Relaxed crystal structures

AgVF6 (C2/m), relaxed in r2SCAN:
{"group": "C2/m", "cell": {"a": 8.079, "b": 6.165, "c": 5.184, "beta": 116.81}, "sites": [["Ag", "2a", 0, 0, 0], ["V", "2d", 0, 0.5, 0.5], ["F", "4i", 0.271, 0, 0.4714], ["F", "8j", 0.0702, 0.2954, 0.7736]]}

GdAg7V8F48 (C2/m), relaxed in r2SCAN:
{"group": "C2/m", "cell": {"a": 17.853, "b": 11.941, "c": 10.795, "beta": 121.9}, "sites": [["Gd", "2a", 0, 0, 0], ["Ag", "2b", 0, 0.5, 0], ["Ag", "2c", 0, 0, 0.5], ["Ag", "2d", 0, 0.5, 0.5], ["Ag", "4e", 0.25, 0.25, 0], ["Ag", "4f", 0.25, 0.25, 0.5], ["V", "4i", 0.2544, 0, 0.2444], ["V", "4i", 0.2506, 0, 0.7496], ["V", "8j", 0.0027, 0.2515, 0.2527], ["F", "4i", 0.1352, 0, 0.2022], ["F", "4i", 0.3625, 0, 0.2746], ["F", "4i", 0.6414, 0, 0.2244], ["F", "4i", 0.1429, 0, 0.7239], ["F", "8j", 0.3929, 0.2507, 0.2196], ["F", "8j", 0.3886, 0.2537, 0.7205], ["F", "8j", 0.0334, 0.1405, 0.3811], ["F", "8j", 0.0309, 0.1344, 0.8905], ["F", "8j", 0.0369, 0.3586, 0.3855], ["F", "8j", 0.0323, 0.3469, 0.8945], ["F", "8j", 0.2845, 0.3944, 0.3877], ["F", "8j", 0.2161, 0.1058, 0.1049], ["F", "8j", 0.2807, 0.1067, 0.3766], ["F", "8j", 0.2858, 0.1058, 0.8864]]}

GdAg7GaV7F48 (Cm), relaxed in r2SCAN:
{"group": "Cm", "cell": {"a": 18.036, "b": 11.551, "c": 10.734, "beta": 121.77}, "sites": [["Gd", "2a", 0.0315, 0, 0.024], ["Ga", "2a", 0.2318, 0, 0.2424], ["Ag", "2a", 0.5016, 0, -0.0147], ["Ag", "2a", 0.0039, 0, 0.5043], ["Ag", "2a", 0.43, 0, 0.4194], ["Ag", "4b", 0.2475, 0.2089, 0.0299], ["Ag", "4b", 0.2499, 0.2407, 0.4879], ["V", "2a", 0.7589, 0, 0.7726], ["V", "2a", 0.2499, 0, 0.7469], ["V", "2a", 0.7532, 0, 0.2429], ["V", "4b", 0.0012, 0.2584, 0.2505], ["V", "4b", 1.0012, 0.2567, 0.7372], ["F", "2a", 0.1373, 0, 0.2732], ["F", "2a", 0.3042, 0, 0.1656], ["F", "2a", 0.8824, 0, 0.869], ["F", "2a", 0.6465, 0, 0.6846], ["F", "2a", 0.6443, 0, 0.2076], ["F", "2a", 0.3551, 0, 0.767], ["F", "2a", 0.1444, 0, 0.7285], ["F", "2a", 0.862, 0, 0.2785], ["F", "4b", 0.3922, 0.2658, 0.2036], ["F", "4b", 0.6115, 0.2666, 0.7923], ["F", "4b", 0.3925, 0.2273, 0.6959], ["F", "4b", 0.6091, 0.2245, 0.2871], ["F", "4b", 0.0368, 0.1424, 0.3782], ["F", "4b", 0.965, 0.1725, 0.5759], ["F", "4b", 0.0051, 0.12, 0.8319], ["F", "4b", 0.9846, 0.1489, 0.109], ["F", "4b", 0.0195, 0.3615, 0.3845], ["F", "4b", 0.994, 0.3847, 0.6442], ["F", "4b", 0.0382, 0.3323, 0.906], ["F", "4b", 0.9631, 0.366, 0.1112], ["F", "4b", 0.2848, 0.3919, 0.3811], ["F", "4b", 0.7113, 0.3914, 0.6077], ["F", "4b", 0.1542, 0.1105, 0.0902], ["F", "4b", 0.7717, 0.1102, 0.8963], ["F", "4b", 0.2984, 0.1157, 0.3746], ["F", "4b", 0.7587, 0.1074, 0.6521], ["F", "4b", 0.286, 0.1103, 0.8828], ["F", "4b", 0.7222, 0.1102, 0.108]]}

Ag7MnV7SiF48 (C2/m), relaxed in r2SCAN:
{"group": "C2/m", "cell": {"a": 15.385, "b": 11.147, "c": 13.207, "beta": 124.73}, "sites": [["Mn", "2a", 0, 0, 0], ["Si", "2c", 0, 0, 0.5], ["Ag", "2b", 0, 0.5, 0], ["Ag", "4i", 0.2064, 0, 0.482], ["Ag", "8j", 0.1256, 0.2071, 0.7252], ["V", "4i", 0.2489, 0, 0.0156], ["V", "2d", 0, 0.5, 0.5], ["V", "8j", 0.1161, 0.2479, 0.2426], ["F", "4i", 0.1577, 0, 0.0663], ["F", "4i", 0.4088, 0, 0.5421], ["F", "4i", 0.6732, 0, 0.0446], ["F", "4i", 1.0381, 0, 0.6485], ["F", "8j", 0.3121, 0.2372, 0.8256], ["F", "8j", 0.5452, 0.2732, 0.3101], ["F", "8j", 0.9645, 0.1269, 0.8697], ["F", "8j", 0.2073, 0.1363, 0.3438], ["F", "8j", 0.4831, 0.1515, 0.8687], ["F", "8j", 0.6881, 0.1329, 0.3436], ["F", "8j", 0.0767, 0.3863, 0.6123], ["F", "8j", 0.3347, 0.387, 0.0935], ["F", "8j", 0.0914, 0.1075, 0.5349], ["F", "8j", 0.8249, 0.3874, 0.1246]]}

BaAg7FeV7F48 (Cm), relaxed in r2SCAN:
{"group": "Cm", "cell": {"a": 16.972, "b": 12.534, "c": 9.738, "beta": 118.65}, "sites": [["Ba", "2a", 0.0443, 0, 0.958], ["Fe", "2a", 0.2534, 0, 0.291], ["Ag", "2a", 0.5268, 0, -0.0206], ["Ag", "2a", 0.0609, 0, 0.4213], ["Ag", "2a", 0.4988, 0, 0.512], ["Ag", "4b", 0.2303, 0.246, 0.0085], ["Ag", "4b", 0.2452, 0.2473, 0.5185], ["V", "2a", 0.749, 0, 0.7609], ["V", "2a", 0.2536, 0, 0.7911], ["V", "2a", 0.7483, 0, 0.2544], ["V", "4b", 0.0031, 0.2617, 0.2189], ["V", "4b", -0.0008, 0.2517, 0.704], ["F", "2a", 0.1292, 0, 0.2635], ["F", "2a", 0.3673, 0, 0.303], ["F", "2a", 0.8609, 0, 0.7861], ["F", "2a", 0.6363, 0, 0.7316], ["F", "2a", 0.6446, 0, 0.2607], ["F", "2a", 0.3535, 0, 0.7778], ["F", "2a", 0.1533, 0, 0.8121], ["F", "2a", 0.8446, 0, 0.2311], ["F", "4b", 0.3903, 0.2404, 0.1827], ["F", "4b", 0.6068, 0.2368, 0.7165], ["F", "4b", 0.3976, 0.2614, 0.7173], ["F", "4b", 0.6185, 0.2446, 0.2623], ["F", "4b", 0.0335, 0.1767, 0.3871], ["F", "4b", 0.9916, 0.1142, 0.6558], ["F", "4b", 0.0617, 0.2133, 0.9114], ["F", "4b", 0.9811, 0.1442, 0.099], ["F", "4b", 0.0287, 0.3748, 0.3416], ["F", "4b", 0.9433, 0.2922, 0.5094], ["F", "4b", 0.0057, 0.3888, 0.7632], ["F", "4b", 0.9767, 0.3449, 0.0547], ["F", "4b", 0.291, 0.3968, 0.395], ["F", "4b", 0.7019, 0.402, 0.6364], ["F", "4b", 0.2092, 0.1014, 0.1317], ["F", "4b", 0.7784, 0.1031, 0.9017], ["F", "4b", 0.2841, 0.1037, 0.4381], ["F", "4b", 0.7156, 0.0994, 0.6092], ["F", "4b", 0.2955, 0.1046, 0.9297], ["F", "4b", 0.695, 0.0988, 0.0982]]}

AgVF6 (C2/m), relaxed in r2SCANh:
{"group": "C2/m", "cell": {"a": 8.042, "b": 6.187, "c": 5.197, "beta": 116.44}, "sites": [["Ag", "2a", 0, 0, 0], ["V", "2d", 0, 0.5, 0.5], ["F", "4i", 0.2723, 0, 0.4744], ["F", "8j", 0.0698, 0.2976, 0.7705]]}

SrAg7FeV7F48 (C2/m), relaxed in r2SCANh:
{"group": "C2/m", "cell": {"a": 14.273, "b": 12.999, "c": 9.867, "beta": 111}, "sites": [["Sr", "2a", 0, 0, 0], ["Fe", "2c", 0, 0, 0.5], ["Ag", "2b", 0, 0.5, 0], ["Ag", "4i", 0.2248, 0, 0.4638], ["Ag", "8j", 0.1165, 0.239, 0.7412], ["V", "4i", 0.2439, 0, 0.0093], ["V", "2d", 0, 0.5, 0.5], ["V", "8j", 0.1353, 0.2621, 0.254], ["F", "4i", 0.1929, 0, 0.1523], ["F", "4i", 0.7132, 0, 0.1347], ["F", "4i", 0.413, 0, 0.5905], ["F", "4i", 0.9457, 0, 0.6558], ["F", "8j", 0.1471, 0.0937, 0.921], ["F", "8j", 0.3275, 0.0979, 0.0971], ["F", "8j", 0.0561, 0.1623, 0.1457], ["F", "8j", 0.2121, 0.3612, 0.3536], ["F", "8j", 0.2254, 0.1698, 0.3516], ["F", "8j", 0.0441, 0.3542, 0.1521], ["F", "8j", 0.0718, 0.2511, 0.3772], ["F", "8j", 0.1978, 0.2684, 0.1271], ["F", "8j", 0.0891, 0.0971, 0.5939], ["F", "8j", 0.0724, 0.4033, 0.6189]]}

Ag7MnHfV7F48 (C2/m), relaxed in r2SCANh:
{"group": "C2/m", "cell": {"a": 15.344, "b": 11.85, "c": 12.795, "beta": 122}, "sites": [["Mn", "2a", 0, 0, 0], ["Hf", "2c", 0, 0, 0.5], ["Ag", "2b", 0, 0.5, 0], ["Ag", "4i", 0.2318, 0, 0.4953], ["Ag", "8j", 0.1449, 0.244, 0.7514], ["V", "4i", 0.2418, 0, -0.0009], ["V", "2d", 0, 0.5, 0.5], ["V", "8j", 0.1068, 0.247, 0.233], ["F", "4i", 0.1559, 0, 0.06], ["F", "4i", 0.4079, 0, 0.5446], ["F", "4i", 0.6804, 0, 0.064], ["F", "4i", 0.9449, 0, 0.611], ["F", "8j", 0.3279, 0.2429, 0.8474], ["F", "8j", 0.5361, 0.2687, 0.3038], ["F", "8j", 0.9653, 0.127, 0.8692], ["F", "8j", 0.2009, 0.1508, 0.337], ["F", "8j", 0.4893, 0.1606, 0.8782], ["F", "8j", 0.6755, 0.1382, 0.3268], ["F", "8j", 0.0719, 0.3947, 0.6111], ["F", "8j", 0.338, 0.3938, 0.1042], ["F", "8j", 0.1056, 0.1173, 0.5998], ["F", "8j", 0.8177, 0.3955, 0.1084]]}

SrAg7FeV7F48 (Cm), relaxed in r2SCANh:
{"group": "Cm", "cell": {"a": 17.992, "b": 11.639, "c": 10.733, "beta": 121.55}, "sites": [["Sr", "2a", 0.0227, 0, 0.0339], ["Fe", "2a", 0.2272, 0, 0.2644], ["Ag", "2a", 0.4995, 0, -0.0075], ["Ag", "2a", -0.0013, 0, 0.513], ["Ag", "2a", 0.4337, 0, 0.439], ["Ag", "4b", 0.2468, 0.1955, 0.0395], ["Ag", "4b", 0.257, 0.2516, 0.4982], ["V", "2a", 0.7488, 0, 0.7512], ["V", "2a", 0.2517, 0, 0.7483], ["V", "2a", 0.7549, 0, 0.2318], ["V", "4b", -0.0003, 0.2625, 0.2668], ["V", "4b", 0.0045, 0.2553, 0.75], ["F", "2a", 0.1338, 0, 0.2963], ["F", "2a", 0.3106, 0, 0.2022], ["F", "2a", 0.8653, 0, 0.8226], ["F", "2a", 0.6374, 0, 0.6768], ["F", "2a", 0.6474, 0, 0.199], ["F", "2a", 0.3574, 0, 0.7727], ["F", "2a", 0.1464, 0, 0.7271], ["F", "2a", 0.864, 0, 0.2722], ["F", "4b", 0.3916, 0.2488, 0.2295], ["F", "4b", 0.6134, 0.256, 0.7966], ["F", "4b", 0.395, 0.2379, 0.7119], ["F", "4b", 0.6078, 0.2271, 0.3023], ["F", "4b", 0.032, 0.1458, 0.3893], ["F", "4b", 0.9667, 0.1803, 0.5828], ["F", "4b", 0.0142, 0.1193, 0.8354], ["F", "4b", 0.9725, 0.1624, 0.1203], ["F", "4b", 0.0247, 0.3613, 0.4075], ["F", "4b", 0.9894, 0.3862, 0.6595], ["F", "4b", 0.0386, 0.3271, 0.9178], ["F", "4b", 0.9667, 0.3755, 0.1378], ["F", "4b", 0.2853, 0.3925, 0.3697], ["F", "4b", 0.7168, 0.3919, 0.6127], ["F", "4b", 0.1601, 0.1134, 0.1156], ["F", "4b", 0.7654, 0.1096, 0.8728], ["F", "4b", 0.2937, 0.116, 0.4068], ["F", "4b", 0.7367, 0.1065, 0.6169], ["F", "4b", 0.2865, 0.1077, 0.8851], ["F", "4b", 0.7259, 0.1082, 0.0994]]}

SrAg7FeV7F48 (C2/m), relaxed in r2SCAN:
{"group": "C2/m", "cell": {"a": 15.105, "b": 11.875, "c": 12.389, "beta": 120.92}, "sites": [["Sr", "2a", 0, 0, 0], ["Fe", "2d", 0, 0.5, 0.5], ["Ag", "2b", 0, 0.5, 0], ["Ag", "4i", 0.2677, 0, 0.5076], ["Ag", "8j", 0.1239, 0.2638, 0.747], ["V", "4i", 0.2504, 0, -0.0163], ["V", "2c", 0, 0, 0.5], ["V", "8j", 0.129, 0.2516, 0.2565], ["F", "4i", 0.1851, 0, 0.0741], ["F", "4i", 0.688, 0, 0.1051], ["F", "4i", 0.4367, 0, 0.6018], ["F", "4i", 0.9144, 0, 0.56], ["F", "8j", 0.1612, 0.1061, 0.8852], ["F", "8j", 0.3356, 0.1066, 0.0847], ["F", "8j", 0.029, 0.1611, 0.1338], ["F", "8j", 0.228, 0.3355, 0.3741], ["F", "8j", 0.1949, 0.1249, 0.3311], ["F", "8j", 0.0547, 0.3704, 0.1683], ["F", "8j", 0.061, 0.2481, 0.3379], ["F", "8j", 0.1937, 0.2524, 0.1685], ["F", "8j", 0.0775, 0.1058, 0.6109], ["F", "8j", 0.0906, 0.3921, 0.6001]]}

BaAg7FeV7F48 (C2/m), relaxed in r2SCANh:
{"group": "C2/m", "cell": {"a": 14.407, "b": 12.95, "c": 10.295, "beta": 112.22}, "sites": [["Ba", "2a", 0, 0, 0], ["Fe", "2d", 0, 0.5, 0.5], ["Ag", "2b", 0, 0.5, 0], ["Ag", "4i", 0.2686, 0, 0.4655], ["Ag", "8j", 0.1137, 0.2572, 0.7413], ["V", "4i", 0.2509, 0, 0.0063], ["V", "2c", 0, 0, 0.5], ["V", "8j", 0.1393, 0.2656, 0.2605], ["F", "4i", 0.2074, 0, 0.1491], ["F", "4i", 0.7114, 0, 0.1352], ["F", "4i", 0.4307, 0, 0.6252], ["F", "4i", 0.9149, 0, 0.5882], ["F", "8j", 0.1551, 0.095, 0.9236], ["F", "8j", 0.3382, 0.0975, 0.0892], ["F", "8j", 0.0562, 0.1627, 0.1613], ["F", "8j", 0.2206, 0.3631, 0.3528], ["F", "8j", 0.2221, 0.1696, 0.3628], ["F", "8j", 0.0519, 0.3543, 0.1476], ["F", "8j", 0.0733, 0.2642, 0.3737], ["F", "8j", 0.2035, 0.2583, 0.1424], ["F", "8j", 0.0724, 0.0969, 0.6165], ["F", "8j", 0.0859, 0.4023, 0.6041]]}

BaAg7FeV7F48 (C2/m), relaxed in r2SCAN:
{"group": "C2/m", "cell": {"a": 15.161, "b": 12.048, "c": 12.279, "beta": 122.96}, "sites": [["Ba", "2a", 0, 0, 0], ["Fe", "2d", 0, 0.5, 0.5], ["Ag", "2b", 0, 0.5, 0], ["Ag", "4i", 0.2617, 0, 0.5082], ["Ag", "8j", 0.1249, 0.2605, 0.7508], ["V", "4i", 0.2569, 0, 0.9889], ["V", "2c", 0, 0, 0.5], ["V", "8j", 0.1291, 0.2549, 0.26], ["F", "4i", 0.2039, 0, 0.0912], ["F", "4i", 0.6927, 0, 0.1115], ["F", "4i", 0.4306, 0, 0.5934], ["F", "4i", 0.9194, 0, 0.566], ["F", "8j", 0.1614, 0.1042, 0.8904], ["F", "8j", 0.3471, 0.1059, 0.0876], ["F", "8j", 0.016, 0.1841, 0.1239], ["F", "8j", 0.2383, 0.323, 0.3918], ["F", "8j", 0.1832, 0.1201, 0.3192], ["F", "8j", 0.0676, 0.3831, 0.1849], ["F", "8j", 0.0635, 0.2509, 0.3433], ["F", "8j", 0.192, 0.2545, 0.1706], ["F", "8j", 0.0823, 0.1043, 0.6133], ["F", "8j", 0.0907, 0.3936, 0.6079]]}
